Relaxed point defects in InSb (P63mc)

Each is one defect in a periodic cell, named by the atoms that it adds and removes. Nearby atoms may have rearranged, and its site needn't be the most stable one. Unless it was free, the lattice is the bulk crystal's, which may come from another functional.

One In vacancy (In35Sb36), relaxed in r2SCAN+rVV10:
71
Lattice="-13.7908 0 0 6.8954 -11.9432 0 0 0 15.1494" pbc="T T T"
In 0 -5.308 0.015
Sb -6.896 -9.289 2.339
Sb -2.33 -9.312 2.812
Sb 2.33 -9.312 2.812
Sb -9.159 -5.324 2.812
Sb -4.633 -5.325 2.811
Sb 0 -5.308 2.841
Sb -11.488 -1.289 2.812
Sb -6.895 -1.327 2.826
Sb -2.302 -1.288 2.811
In -4.753 -10.526 3.737
In 4.752 -10.526 3.737
In -6.896 -6.815 3.737
In 0 -10.607 3.778
In -2.324 -6.65 3.753
In 2.324 -6.65 3.752
In -9.202 -2.658 3.778
In -4.588 -2.659 3.776
In 0 -2.625 3.753
Sb -4.61 -10.608 6.579
Sb 0.002 -10.608 6.619
Sb 4.614 -10.608 6.58
Sb -6.894 -6.654 6.58
Sb -2.302 -6.639 6.599
Sb 2.305 -6.639 6.598
Sb -9.2 -2.66 6.619
Sb -4.586 -2.66 6.618
Sb 0.002 -2.649 6.599
In -6.893 -9.29 7.6
In -2.317 -9.291 7.582
In 2.321 -9.29 7.583
In -9.182 -5.327 7.583
In -4.606 -5.327 7.582
In 0.001 -5.309 7.56
In -11.5 -1.31 7.582
In -6.893 -1.329 7.567
In -2.287 -1.31 7.582
Sb -6.893 -9.291 10.408
Sb -2.324 -9.303 10.422
Sb 2.327 -9.302 10.422
Sb -9.168 -5.326 10.422
Sb -4.62 -5.327 10.422
Sb 0.001 -5.309 10.396
Sb -11.493 -1.297 10.422
Sb -6.894 -1.328 10.4
Sb -2.294 -1.298 10.422
In 0.001 -10.614 11.367
In -2.299 -6.638 11.372
In 2.302 -6.637 11.373
In -9.195 -2.656 11.367
In -4.592 -2.657 11.367
In 0.002 -2.652 11.372
In -4.615 -10.606 11.505
In 4.619 -10.605 11.504
In -6.894 -6.66 11.504
Sb 0.003 -10.604 14.199
Sb -2.307 -6.643 14.203
Sb 2.31 -6.642 14.204
Sb -9.203 -2.662 14.199
Sb -4.583 -2.662 14.199
Sb 0.002 -2.642 14.203
Sb -4.912 -10.434 14.308
Sb 4.917 -10.432 14.307
Sb -6.895 -7.004 14.307
In -2.402 -9.332 15.115
In 2.406 -9.33 15.116
In -9.104 -5.381 15.116
In -4.685 -5.381 15.115
In -6.893 -1.329 15.132
In -11.507 -1.216 15.115
In -2.279 -1.215 15.115

Sn in place of one Sb atom (In48Sb47Sn, charge -1), relaxed in r2SCAN+rVV10:
96
Lattice="0 0 15.1494 13.7908 7.9621 0 0 15.9242 0" pbc="T T T"
In 2.28 6.628 0.014
In 6.89 6.631 0.001
In 11.49 6.662 0.014
In 9.209 10.6 0.016
In 2.306 14.612 0.018
In 6.904 14.592 0.005
In 11.52 14.59 0.012
In 4.581 18.559 0.012
In 13.787 18.585 0.002
In 13.789 10.607 0.072
Sn 0.015 2.659 2.84
Sb 2.283 6.648 2.846
Sb 6.888 6.634 2.835
Sb 11.477 6.653 2.847
Sb 0.004 10.623 2.836
Sb 4.606 10.613 2.831
Sb 9.204 10.591 2.848
Sb 2.321 14.602 2.849
Sb 6.905 14.599 2.838
Sb 11.509 14.615 2.845
Sb 4.602 18.553 2.844
Sb 9.2 18.59 2.827
In 2.244 1.345 3.781
In 4.573 5.293 3.766
In 9.182 5.308 3.788
In 2.298 9.293 3.787
In 6.888 9.286 3.79
In 11.549 9.322 3.784
In 13.776 13.215 3.776
In 4.6 13.259 3.788
In 9.201 13.257 3.765
In 6.904 17.256 3.785
In 11.481 17.262 3.789
In 13.78 21.246 3.768
Sb 4.58 5.299 6.609
Sb 9.187 5.305 6.624
Sb 2.293 9.285 6.624
Sb 6.888 9.281 6.624
Sb 11.479 9.28 6.623
Sb 4.589 13.264 6.623
Sb 9.195 13.261 6.607
Sb 13.782 13.278 6.618
Sb 2.302 17.241 6.625
Sb 6.887 17.243 6.622
Sb 11.481 17.245 6.625
Sb 13.784 21.23 6.609
In 4.591 2.65 7.578
In 0.003 2.656 7.566
In 2.291 6.629 7.58
In 6.882 6.624 7.568
In 11.497 6.637 7.576
In 4.597 10.613 7.577
In 9.197 10.612 7.576
In 2.294 14.598 7.579
In 6.903 14.587 7.566
In 11.495 14.59 7.581
In 9.188 18.575 7.576
In 13.788 18.581 7.568
Sb 0.009 2.663 10.399
Sb 4.603 2.663 10.407
Sb 2.31 6.64 10.409
Sb 6.896 6.639 10.404
Sb 0.003 10.625 10.404
Sb 4.598 10.618 10.411
Sb 9.194 10.625 10.405
Sb 2.305 14.591 10.407
Sb 6.903 14.601 10.403
Sb 11.485 14.604 10.411
Sb 9.197 18.583 10.408
Sb 11.5 22.552 10.406
In 11.487 9.287 11.347
In 4.594 5.309 11.38
In 9.184 5.311 11.365
In 2.287 9.29 11.368
In 6.891 9.291 11.364
In 4.597 13.271 11.365
In 9.184 13.269 11.382
In 13.783 13.281 11.359
In 2.297 17.246 11.358
In 6.889 17.252 11.365
In 11.488 17.256 11.364
In 13.788 21.234 11.38
Sb 2.274 1.328 14.179
Sb 4.582 5.297 14.209
Sb 9.193 5.312 14.195
Sb 2.289 9.283 14.199
Sb 6.896 9.286 14.194
Sb 11.502 9.299 14.168
Sb 13.788 13.242 14.179
Sb 4.593 13.269 14.195
Sb 9.201 13.261 14.211
Sb 6.887 17.246 14.195
Sb 11.489 17.244 14.193
Sb 13.785 21.242 14.209
In 4.6 10.615 15.146
In 9.194 18.579 15.142

One interstitial H atom (HIn24Sb24, charge -1), loosely relaxed in r2SCAN+rVV10:
49
Lattice="9.1939 0 -7.5747 -4.5969 7.9621 -7.5747 4.5969 7.9621 7.5747" pbc="T T T"
Sb 4.566 5.209 -8.594
Sb 2.253 9.107 -8.456
Sb 6.831 9.224 -8.531
In 9.122 2.555 -7.638
In 2.253 6.435 -7.551
In 6.842 6.555 -7.605
In -0.019 10.514 -7.564
In 4.506 10.528 -7.555
In 9.151 10.535 -7.601
In 6.835 14.456 -7.419
Sb 4.529 2.632 -4.833
Sb 9.343 2.682 -4.822
Sb 6.944 6.575 -4.771
Sb 9.192 10.635 -4.765
Sb -2.287 6.572 -4.747
Sb 2.336 6.705 -4.74
Sb -0.001 10.622 -4.731
Sb 4.673 10.682 -4.733
Sb 6.955 14.999 -4.647
In 9.081 13.325 -3.869
In 0.069 5.332 -3.804
In 4.615 5.27 -3.838
In 9.326 5.327 -3.834
In -2.25 9.218 -3.783
In 6.927 9.235 -3.832
In 2.354 9.373 -3.811
In 0.03 13.282 -3.781
In 4.809 13.377 -3.846
In 6.941 2.278 -3.442
H 6.908 3.945 -2.677
Sb 2.266 1.252 -0.979
Sb -0.039 5.231 -0.975
Sb 4.562 5.198 -1.004
Sb 9.188 5.216 -0.988
Sb 11.46 9.129 -0.992
Sb 2.251 9.192 -0.983
Sb 6.854 9.189 -0.994
Sb 4.541 13.179 -1.005
Sb -0.053 13.211 -0.947
In 9.176 10.509 -0.085
In 2.283 6.524 -0.027
In 6.862 6.52 -0.043
In 4.548 10.522 -0.041
In 2.261 14.518 -0.006
Sb 6.958 6.56 2.803
Sb 2.383 6.719 2.793
Sb 4.647 10.639 2.798
In 6.898 9.212 3.761
In 2.337 9.369 3.766

One interstitial H atom (HIn24Sb24, atomic moments summing to 0.5 μB), loosely relaxed in r2SCAN+rVV10:
49
Lattice="9.1939 0 -7.5747 -4.5969 7.9621 -7.5747 4.5969 7.9621 7.5747" pbc="T T T"
In 4.613 5.331 -11.356
In 2.165 9.229 -11.287
Sb 4.542 5.286 -8.529
Sb 2.184 9.229 -8.479
Sb 6.831 9.263 -8.505
In 6.837 6.596 -7.567
In 4.497 10.558 -7.598
In 9.139 10.582 -7.565
In 6.825 14.547 -7.573
In 2.233 6.576 -7.547
In -0.097 10.583 -7.524
Sb 9.84 3.027 -4.999
Sb 4.581 2.667 -4.775
Sb -2.293 6.639 -4.773
Sb 4.647 10.629 -4.767
Sb 6.899 14.592 -4.75
Sb 6.889 6.64 -4.736
Sb 2.343 6.656 -4.728
Sb 0.106 10.625 -4.71
Sb 9.222 10.639 -4.734
H 8.248 2.138 -4.244
In 4.615 5.293 -3.756
In 0.033 5.366 -3.814
In 9.252 5.472 -3.757
In 2.397 9.307 -3.775
In 6.933 9.3 -3.802
In 4.62 13.27 -3.788
In -2.142 9.249 -3.741
Sb 2.261 1.284 -1.001
Sb -0.054 5.313 -0.992
Sb 2.244 9.254 -0.951
Sb 6.82 9.257 -0.97
Sb -0.064 13.235 -0.961
Sb 4.54 13.232 -0.957
Sb 4.538 5.269 -0.929
Sb 9.126 5.266 -0.95
Sb 11.426 9.257 -0.93
In -0.041 2.636 -0.116
In 2.235 6.599 0.022
In 6.834 6.604 0.002
In 4.522 10.581 0.01
In 9.11 10.582 -0.024
In 2.23 14.56 -0.028
Sb 6.922 6.645 2.829
Sb 2.362 6.747 2.845
Sb 4.625 10.672 2.833
In 4.62 5.329 3.784
In 6.91 9.3 3.756
In 2.351 9.374 3.814
